Relaxed surfaces of LuAlO3 (Pnma)

Miller indices refer to the conventional cell with roughly a = 5.4 Å, b = 7.4 Å, c = 5.1 Å. A slab's termination, or an adsorbate's site, needn't be the most stable one. Unless it was free, the lattice is the bulk crystal's, which may come from another functional.

A (100) slab (8 Al, 8 Lu and 24 O atoms), relaxed in r2SCAN:
40
Lattice="5.094 0 0 0 7.3072 0 0 0 25.3738" pbc="T T F"
O 1.638 3.792 7.806
O 1.638 7.169 7.806
Lu 2.396 1.827 8.397
O 4.615 5.48 8.436
O 0.272 1.827 8.734
Al 0.116 3.772 8.795
Al 0.116 7.189 8.795
Lu 2.515 5.48 8.855
O 3.585 0.347 9.702
O 3.585 3.307 9.702
O 0.986 4.021 10.369
O 0.986 6.94 10.369
Lu 4.959 1.827 10.977
O 3.053 5.48 11.157
Al 2.556 3.69 11.32
Al 2.556 7.271 11.32
O 2.06 1.827 11.411
Lu 0.064 5.48 11.771
O 4.076 0.362 12.404
O 4.076 3.292 12.404
O 1.529 4.015 12.97
O 1.529 6.945 12.97
Lu 2.611 1.827 13.603
O 4.607 5.48 13.962
Al 0.009 0.036 14.054
Al 0.009 3.618 14.054
O 0.506 1.827 14.216
Lu 2.412 5.48 14.397
O 3.533 0.367 15.005
O 3.533 3.286 15.005
O 1.038 4.001 15.672
O 1.038 6.96 15.672
Lu 5.062 1.827 16.518
Al 2.663 0.118 16.579
Al 2.663 3.535 16.579
O 2.819 5.48 16.639
O 2.068 1.827 16.938
Lu 4.943 5.48 16.977
O 4.185 0.139 17.568
O 4.185 3.515 17.568

A (121) slab (16 Al, 16 Lu and 48 O atoms), relaxed in r2SCAN:
80
Lattice="7.3725 0 0 -0.3332 10.3748 0 0 0 25.2615" pbc="T T F"
O 3.61 1.644 7.799
O 7.232 3.402 7.838
O 7.064 8.63 7.785
O 3.777 6.822 7.855
O 1.88 4.996 8.248
Lu 1.872 2.726 8.507
Lu 5.429 2.619 8.629
Lu 1.947 7.683 8.739
O 1.781 9.877 8.74
Al 3.834 0.145 8.811
O 5.771 0.42 8.765
Al 0.124 4.928 8.81
Lu 5.587 7.544 8.815
Al -0.144 10.084 8.779
Al 3.599 5.323 8.857
O 5.534 5.112 9.033
O 0.193 6.63 9.619
O 3.49 3.625 9.73
O 3.982 8.842 9.713
O 0.664 1.377 9.771
O 3.14 6.297 10.299
O 3.654 0.957 10.436
O 0.444 4.067 10.381
O 6.974 9.246 10.383
O 5.715 2.522 10.814
Lu 5.621 0.117 11.117
Lu 1.811 0.057 11.209
Al 0.184 2.503 11.335
Al 3.885 2.56 11.346
O 5.523 7.176 11.273
Al -0.022 7.679 11.313
Al 3.684 7.746 11.295
O 1.816 8.239 11.33
Lu 5.937 5.005 11.408
Lu 2.103 4.916 11.595
O 2.036 2.54 11.838
O 7.276 0.939 12.338
O 4.114 4.179 12.281
O 0.427 6.143 12.335
O 4.144 9.187 12.432
O 7.081 3.639 12.83
O 4.283 1.512 12.923
O 3.425 6.683 12.926
O -0.261 8.646 12.98
O 1.817 10.285 13.423
Lu 1.75 7.91 13.666
O 2.037 4.587 13.932
Al 3.874 5.146 13.949
Lu 5.288 7.82 13.854
Al -0.032 10.265 13.916
Al 3.669 10.322 13.926
Al 0.169 5.079 13.966
O 5.703 5.65 13.988
Lu 5.937 2.333 14.144
Lu 2.375 2.393 14.053
O 5.51 10.304 14.447
O 0.532 1.494 14.826
O 4.251 3.579 14.879
O 3.409 8.758 14.88
O 0.713 6.528 14.962
O 3.522 1.073 15.491
O 7.243 3.983 15.548
O 0.363 9.201 15.532
O 3.659 6.196 15.643
O 5.691 7.713 16.229
Lu 5.638 5.281 16.446
Al 0.254 7.502 16.405
O 5.788 2.03 16.496
Al 0.352 2.306 16.45
Al 3.997 2.742 16.483
O 2.072 2.949 16.521
Lu 1.906 5.142 16.523
Al 3.729 7.897 16.452
Lu 5.797 10.207 16.633
Lu 1.981 10.099 16.754
O 1.973 7.83 17.013
O 0.076 6.003 17.406
O 3.993 9.423 17.423
O 0.576 0.807 17.462
O 4.162 4.196 17.476

A (001) slab (12 Al, 12 Lu and 36 O atoms), relaxed in r2SCAN:
60
Lattice="5.3296 0 0 0 7.3072 0 0 0 32.0799" pbc="T T F"
O 4.384 0.077 8.801
O 4.384 3.577 8.801
O 2.331 5.48 9.039
Lu 0.121 5.48 9.298
Lu 0.092 1.827 9.59
O 2.343 1.827 9.726
Al 2.807 3.744 9.69
Al 2.807 7.217 9.69
O 1.026 3.976 10.672
O 1.026 6.985 10.672
O 3.571 3.96 11.298
O 3.571 7.001 11.298
O 5.031 1.827 11.68
Al 5.205 3.675 12.194
Lu 2.208 5.48 12.156
Al 5.205 7.286 12.194
Lu 2.855 1.827 12.275
O 0.045 5.48 12.709
O 1.451 0.384 13.237
O 1.451 3.27 13.237
O 4.127 0.386 13.746
O 4.127 3.268 13.746
O 2.696 5.48 14.275
Lu 0.203 1.827 14.681
Al 2.54 0.009 14.765
Al 2.54 3.645 14.765
Lu 4.87 5.48 14.853
O 2.38 1.827 15.265
O 0.948 4.025 15.784
O 0.948 6.936 15.784
O 3.613 4.025 16.296
O 3.613 6.936 16.296
O 5.045 1.827 16.815
Lu 2.205 5.48 17.227
Al 5.205 0.009 17.315
Al 5.205 3.645 17.315
Lu 2.868 1.827 17.399
O 0.032 5.48 17.805
O 1.462 0.386 18.334
O 1.462 3.268 18.334
O 4.116 0.384 18.843
O 4.116 3.27 18.843
O 2.709 5.48 19.371
Lu 0.19 1.827 19.805
Al 2.54 3.675 19.886
Lu 4.873 5.48 19.924
Al 2.54 7.286 19.886
O 2.366 1.827 20.4
O 0.906 3.96 20.782
O 0.906 7.001 20.782
O 3.69 3.976 21.407
O 3.69 6.985 21.407
O 5.008 1.827 22.354
Al 0.142 3.744 22.39
Al 0.142 7.217 22.39
Lu 2.757 1.827 22.49
Lu 2.786 5.48 22.782
O 4.996 5.48 23.041
O 1.719 0.077 23.279
O 1.719 3.577 23.279

A (120) slab (16 Al, 16 Lu and 48 O atoms), relaxed in r2SCAN:
80
Lattice="5.094 0 0 0 12.9234 0 0 0 26.9838" pbc="T T F"
O 4.449 1.047 7.571
O 0.958 7.736 7.755
Lu 5.051 12.035 8.076
O 3.03 5.77 8.314
O 3.802 10.099 8.284
Al 5.018 2.429 8.444
Lu 0.009 5.892 8.433
O 2.029 12.208 8.354
Al 5.06 8.925 8.533
O 0.931 3.877 8.607
O 3.542 3.029 9.208
O 1.147 9.88 9.417
Lu 2.682 0.986 9.549
Al 2.517 4.541 9.562
Lu 2.368 7.828 9.619
Al 2.627 10.973 9.636
O 4.494 7.705 9.719
O 0.594 1.507 9.864
O 4.146 12.16 10.002
O 1.404 6.035 10.304
O 4.033 5.231 10.682
O 3.134 9.799 11.038
O 1.579 12.109 10.955
Lu 4.978 3.293 11.147
Al 0.052 0.293 11.283
O 2.016 3.642 11.277
Al 5.047 6.742 11.273
O 3.579 1.363 11.536
Lu 0.152 10.249 11.472
O 1.041 8.24 11.805
O 3.587 7.391 12.213
O 1.005 1.39 12.458
Lu 2.606 5.421 12.511
Al 2.512 2.459 12.715
Al 2.599 8.903 12.655
O 4.626 12.025 12.654
O 0.487 5.805 12.836
Lu 2.502 12.423 12.934
O 4.012 3.564 13.073
O 1.588 10.431 13.343
O 4.135 9.615 13.641
O 1.465 3.558 13.911
Lu 5.049 7.622 14.05
O 3.034 1.318 14.148
Al 5.059 4.663 14.269
O 2.079 8.021 14.33
Al 0.052 11.142 14.329
Lu 0.059 1.701 14.473
O 3.552 5.733 14.526
O 1.04 12.655 14.771
O 3.588 11.805 15.179
O 1.032 5.76 15.448
Lu 2.699 9.797 15.512
Al 2.5 0.38 15.71
O 4.563 3.48 15.706
Al 2.599 6.829 15.701
Lu 2.431 3.83 15.837
O 0.587 10.247 15.945
O 4.126 7.936 16.029
O 1.486 1.891 16.301
O 3.951 1.087 16.679
O 1.599 7.886 16.982
O 3.141 5.615 17.12
Al 0.08 9.073 17.348
O 1.947 12.341 17.265
Al 5.064 2.581 17.422
Lu 0.135 6.137 17.435
Lu 4.915 12.218 17.365
O 3.694 10.166 17.567
O 0.995 4.094 17.776
O 3.478 3.245 18.377
Al 2.471 4.693 18.54
Al 2.513 11.121 18.451
Lu 2.556 1.23 18.551
O 4.576 7.837 18.63
O 0.483 1.352 18.67
O 1.255 9.947 18.7
Lu 2.504 8.011 18.907
O 3.505 12.31 19.228
O 1.902 6.076 19.413
